Relaxed structures from a DFT study of Cu at the coincidence interface of Rh(111) with N-terminated TiN(111)

They can include metastable forms and reference structures, such as a clean host or a free molecule. Learned potentials proposed many of the starting structures, and made any amorphous part.

A slab (CuN52Rh96Ti39), relaxed in r2SCAN with the first 42 atoms held:
188
Lattice="10.7495 0 0 -5.3747 9.3093 0 0 0 32.72" pbc="T T F"
Ti 4.55 0.288 12.48
Ti 7.422 0.958 12.477
Ti -0.469 1.658 12.48
Ti 2.421 2.4 12.529
Ti 5.373 3.112 12.477
Ti 8.263 3.81 12.477
Ti 0.378 4.551 12.488
Ti 3.299 5.223 12.488
Ti 6.228 5.936 12.48
Ti -1.627 6.724 12.529
Ti 1.257 7.416 12.488
Ti 4.141 8.067 12.529
Ti -3.73 8.833 12.622
N 0.759 2.892 13.415
N 3.698 3.566 13.418
N -1.256 5.034 13.418
N 1.645 5.73 13.367
N 4.545 6.382 13.415
N -0.37 7.916 13.415
N 2.493 8.59 13.418
N 2.907 0.768 13.537
N 5.789 1.435 13.547
N 8.667 2.158 13.547
N 6.601 4.289 13.547
N -3.284 7.118 13.537
N 5.31 9.304 13.537
Rh 4.339 1.011 15.246
Rh 9.76 1.114 15.246
Rh 6.96 5.757 15.246
Rh 1.761 1.071 15.317
Rh 6.95 1.084 15.296
Rh 8.39 3.339 15.296
Rh 0.394 3.373 15.324
Rh 3.078 3.438 15.32
Rh 5.717 3.459 15.296
Rh -1.057 5.635 15.32
Rh 1.645 5.73 15.347
Rh 4.311 5.826 15.324
Rh -2.448 7.959 15.317
Rh 0.228 7.992 15.324
Rh 2.913 8.118 15.32
Rh 5.621 8.16 15.317
Cu -0.417 1.665 5.484
N 10.739 0.014 6.464
N 2.879 0.718 6.526
N 5.784 1.435 6.498
N 8.692 2.142 6.453
N 0.806 2.85 6.456
N 3.708 3.578 6.499
N 6.609 4.298 6.498
N -1.252 5.013 6.515
N 1.644 5.723 6.494
N 4.544 6.45 6.499
N -3.322 7.17 6.51
N -0.426 7.881 6.502
N 2.478 8.595 6.515
Ti 4.137 1.914 7.286
Ti 7.027 2.627 7.259
Ti -0.848 3.395 7.341
Ti 2.054 4.051 7.261
Ti 4.95 4.773 7.272
Ti -2.919 5.501 7.287
Ti -0.003 6.217 7.277
Ti 2.887 6.908 7.276
Ti 5.775 7.644 7.279
Ti -2.072 8.347 7.297
Ti 0.812 9.071 7.28
Ti 9.055 0.445 7.35
Ti 1.28 1.18 7.36
N 4.538 0.24 8.805
N 7.441 0.955 8.787
N -0.419 1.666 8.821
N 2.461 2.383 8.799
N 5.366 3.102 8.785
N 8.265 3.817 8.786
N 0.403 4.527 8.789
N 3.298 5.255 8.787
N 6.196 5.975 8.798
N -1.666 6.695 8.805
N 1.226 7.396 8.793
N 4.133 8.121 8.798
N -3.735 8.839 8.815
Ti 5.797 1.432 9.935
Ti 8.67 2.16 9.95
Ti 3.712 3.555 9.936
Ti 6.599 4.287 9.933
Ti -1.276 5.033 9.946
Ti 1.643 5.725 9.913
Ti 4.543 6.434 9.931
Ti -0.414 7.888 9.936
Ti 2.489 8.601 9.949
Ti 10.746 0.001 9.986
Ti 2.887 0.712 9.981
Ti 0.803 2.865 9.95
Ti -3.32 7.175 9.972
N 2.058 4.057 11.123
N 4.959 4.772 11.14
N -0.011 6.21 11.124
N 2.888 6.921 11.122
N 0.817 9.079 11.146
N 9.08 0.481 11.165
N 1.236 1.186 11.19
N 4.133 1.914 11.159
N 7.018 2.628 11.161
N -0.843 3.341 11.15
N -2.907 5.486 11.159
N 5.785 7.643 11.185
N -2.084 8.358 11.186
Rh 0.305 0.336 17.485
Rh 3.02 0.28 17.485
Rh 5.676 0.287 17.487
Rh 8.35 0.323 17.488
Rh -1.029 2.633 17.488
Rh 1.682 2.632 17.504
Rh 4.361 2.63 17.488
Rh 7.021 2.627 17.511
Rh -2.397 4.93 17.488
Rh 0.308 4.948 17.508
Rh 2.992 4.963 17.508
Rh 5.666 4.963 17.487
Rh -1.055 7.248 17.504
Rh -3.76 7.266 17.485
Rh 1.638 7.281 17.508
Rh 4.311 7.312 17.504
Rh 0.304 1.847 19.678
Rh 2.992 1.847 19.688
Rh 5.677 1.851 19.679
Rh 8.365 1.852 19.679
Rh -1.044 4.178 19.683
Rh 1.647 4.175 19.695
Rh 4.336 4.178 19.684
Rh 7.02 4.18 19.679
Rh -2.389 6.507 19.688
Rh 0.299 6.508 19.694
Rh 2.993 6.509 19.695
Rh 5.681 6.51 19.678
Rh -3.728 8.833 19.681
Rh -1.046 8.835 19.678
Rh 1.647 8.836 19.684
Rh 4.337 8.837 19.689
Rh 1.648 1.077 21.892
Rh 4.338 1.074 21.889
Rh 7.024 1.077 21.892
Rh 9.711 1.08 21.889
Rh 0.303 3.407 21.887
Rh 2.993 3.402 21.891
Rh 5.679 3.401 21.892
Rh 8.364 3.405 21.892
Rh -1.041 5.731 21.89
Rh 1.648 5.731 21.891
Rh 4.333 5.728 21.887
Rh 7.019 5.73 21.888
Rh -2.383 8.058 21.891
Rh 0.308 8.058 21.888
Rh 2.992 8.06 21.891
Rh 5.678 8.058 21.891
Rh 0.304 0.302 24.069
Rh 2.991 0.299 24.069
Rh 5.679 0.299 24.069
Rh 8.368 0.301 24.07
Rh -1.041 2.63 24.069
Rh 1.645 2.628 24.068
Rh 4.333 2.625 24.07
Rh 7.021 2.628 24.071
Rh -2.387 4.958 24.07
Rh 0.301 4.957 24.073
Rh 2.99 4.953 24.073
Rh 5.676 4.955 24.069
Rh -3.73 7.283 24.069
Rh -1.041 7.284 24.069
Rh 1.648 7.283 24.074
Rh 4.334 7.282 24.069
Rh 0.306 1.852 26.222
Rh 2.995 1.852 26.222
Rh 5.682 1.853 26.224
Rh 8.367 1.853 26.224
Rh -1.038 4.179 26.224
Rh 1.65 4.179 26.222
Rh 4.338 4.179 26.224
Rh 7.025 4.179 26.224
Rh -2.382 6.506 26.222
Rh 0.306 6.507 26.223
Rh 2.994 6.507 26.223
Rh 5.681 6.506 26.222
Rh -3.725 8.834 26.222
Rh -1.037 8.835 26.222
Rh 1.65 8.835 26.224
Rh 4.337 8.836 26.223

A slab (CuN52Rh95Ti39), relaxed in r2SCAN with the first 42 atoms held:
187
Lattice="10.7495 0 0 -5.3747 9.3093 0 0 0 32.72" pbc="T T F"
Ti 4.55 0.288 12.48
Ti 7.422 0.958 12.477
Ti -0.469 1.658 12.48
Ti 2.421 2.4 12.529
Ti 5.373 3.112 12.477
Ti 8.263 3.81 12.477
Ti 0.378 4.551 12.488
Ti 3.299 5.223 12.488
Ti 6.228 5.936 12.48
Ti -1.627 6.724 12.529
Ti 1.257 7.416 12.488
Ti 4.141 8.067 12.529
Ti -3.73 8.833 12.622
N 0.759 2.892 13.415
N 3.698 3.566 13.418
N -1.256 5.034 13.418
N 1.645 5.73 13.367
N 4.545 6.382 13.415
N -0.37 7.916 13.415
N 2.493 8.59 13.418
N 2.907 0.768 13.537
N 5.789 1.435 13.547
N 8.667 2.158 13.547
N 6.601 4.289 13.547
N -3.284 7.118 13.537
N 5.31 9.304 13.537
Rh 4.339 1.011 15.246
Rh 9.76 1.114 15.246
Rh 6.96 5.757 15.246
Rh 1.761 1.071 15.317
Rh 6.95 1.084 15.296
Rh 8.39 3.339 15.296
Rh 0.394 3.373 15.324
Rh 3.078 3.438 15.32
Rh 5.717 3.459 15.296
Rh -1.057 5.635 15.32
Rh 1.645 5.73 15.347
Rh 4.311 5.826 15.324
Rh -2.448 7.959 15.317
Rh 0.228 7.992 15.324
Rh 2.913 8.118 15.32
Rh 5.621 8.16 15.317
N 10.744 -0.001 6.518
N 2.882 0.715 6.518
N 5.777 1.432 6.506
N 8.675 2.147 6.506
N 0.817 2.861 6.508
N 3.711 3.579 6.507
N 6.607 4.301 6.506
N -1.251 5.016 6.507
N 1.645 5.73 6.5
N 4.543 6.447 6.508
N -3.317 7.166 6.518
N -0.426 7.881 6.507
N 2.475 8.595 6.507
Ti 9.091 0.479 7.276
Ti 1.231 1.195 7.286
Ti 4.124 1.907 7.276
Ti 7.019 2.627 7.264
Ti -0.835 3.346 7.268
Ti 2.057 4.058 7.265
Ti 4.949 4.774 7.268
Ti -2.906 5.494 7.276
Ti -0.009 6.209 7.265
Ti 2.887 6.922 7.265
Ti 5.779 7.639 7.286
Ti -2.076 8.356 7.286
Ti 0.82 9.07 7.268
N 4.533 0.24 8.817
N 7.434 0.954 8.805
N -0.419 1.667 8.817
N 2.467 2.384 8.816
N 5.364 3.104 8.805
N 8.261 3.822 8.805
N 0.406 4.534 8.805
N 3.3 5.255 8.805
N 6.195 5.974 8.817
N -1.664 6.691 8.817
N 1.228 7.401 8.805
N 4.132 8.115 8.816
N -3.73 8.833 8.833
Ti 5.792 1.431 9.93
Ti 8.669 2.162 9.93
Ti 0.806 2.869 9.93
Ti 3.711 3.556 9.933
Ti 6.597 4.288 9.93
Ti -1.271 5.028 9.933
Ti 1.644 5.729 9.909
Ti 4.541 6.435 9.93
Ti -0.414 7.887 9.93
Ti 2.494 8.605 9.934
Ti 10.748 0 9.969
Ti 2.88 0.711 9.969
Ti -3.319 7.17 9.969
N -0.842 3.338 11.146
N 2.056 4.056 11.124
N 4.96 4.772 11.145
N -0.011 6.211 11.125
N 2.889 6.924 11.124
N 0.817 9.08 11.145
N 9.083 0.484 11.16
N 1.233 1.186 11.186
N 4.132 1.912 11.16
N 7.019 2.627 11.16
N -2.906 5.486 11.16
N 5.786 7.645 11.185
N -2.084 8.358 11.185
Rh 0.306 0.337 17.488
Rh 3.021 0.28 17.483
Rh 5.676 0.287 17.487
Rh 8.35 0.324 17.486
Rh -1.028 2.634 17.485
Rh 1.683 2.634 17.502
Rh 4.357 2.628 17.494
Rh 7.025 2.625 17.516
Rh -2.396 4.931 17.487
Rh 0.309 4.949 17.508
Rh 2.992 4.965 17.507
Rh 5.666 4.969 17.493
Rh -1.054 7.249 17.504
Rh -3.759 7.267 17.483
Rh 1.638 7.281 17.507
Rh 4.311 7.313 17.502
Rh 0.305 1.846 19.679
Rh 2.991 1.848 19.689
Rh 5.678 1.852 19.675
Rh 8.368 1.852 19.681
Rh -1.042 4.179 19.683
Rh 1.647 4.176 19.694
Rh 4.336 4.179 19.679
Rh 7.021 4.181 19.675
Rh -2.388 6.509 19.688
Rh 0.299 6.51 19.694
Rh 2.993 6.512 19.694
Rh 5.681 6.513 19.68
Rh -3.729 8.835 19.681
Rh -1.046 8.836 19.678
Rh 1.648 8.837 19.683
Rh 4.34 8.839 19.689
Rh 1.652 1.081 21.89
Rh 4.339 1.075 21.887
Rh 7.025 1.08 21.889
Rh 9.708 1.084 21.889
Rh 0.304 3.399 21.89
Rh 2.995 3.405 21.889
Rh 5.68 3.403 21.889
Rh 8.364 3.408 21.89
Rh -1.039 5.733 21.89
Rh 1.648 5.733 21.891
Rh 4.334 5.728 21.885
Rh 7.021 5.731 21.887
Rh -2.39 8.064 21.893
Rh 0.309 8.059 21.887
Rh 3.002 8.067 21.893
Rh 5.68 8.056 21.89
Cu 0.306 0.304 24.03
Rh 2.989 0.303 24.069
Rh 5.68 0.3 24.067
Rh 8.372 0.305 24.069
Rh -1.039 2.631 24.069
Rh 1.646 2.627 24.068
Rh 4.336 2.627 24.061
Rh 7.021 2.631 24.062
Rh -2.384 4.961 24.068
Rh 0.302 4.958 24.076
Rh 2.989 4.956 24.07
Rh 5.677 4.955 24.06
Rh -3.731 7.286 24.07
Rh -1.041 7.287 24.072
Rh 1.651 7.287 24.076
Rh 4.338 7.284 24.068
Rh 0.307 1.841 26.184
Rh 2.994 1.853 26.211
Rh 5.683 1.857 26.218
Rh 8.371 1.854 26.213
Rh -1.038 4.177 26.223
Rh 1.651 4.177 26.222
Rh 4.34 4.181 26.218
Rh 7.025 4.18 26.218
Rh -2.385 6.511 26.221
Rh 0.306 6.51 26.223
Rh 2.999 6.511 26.221
Rh 5.682 6.511 26.212
Rh -3.735 8.843 26.185
Rh -1.038 8.839 26.221
Rh 1.655 8.841 26.222
Rh 4.351 8.845 26.183
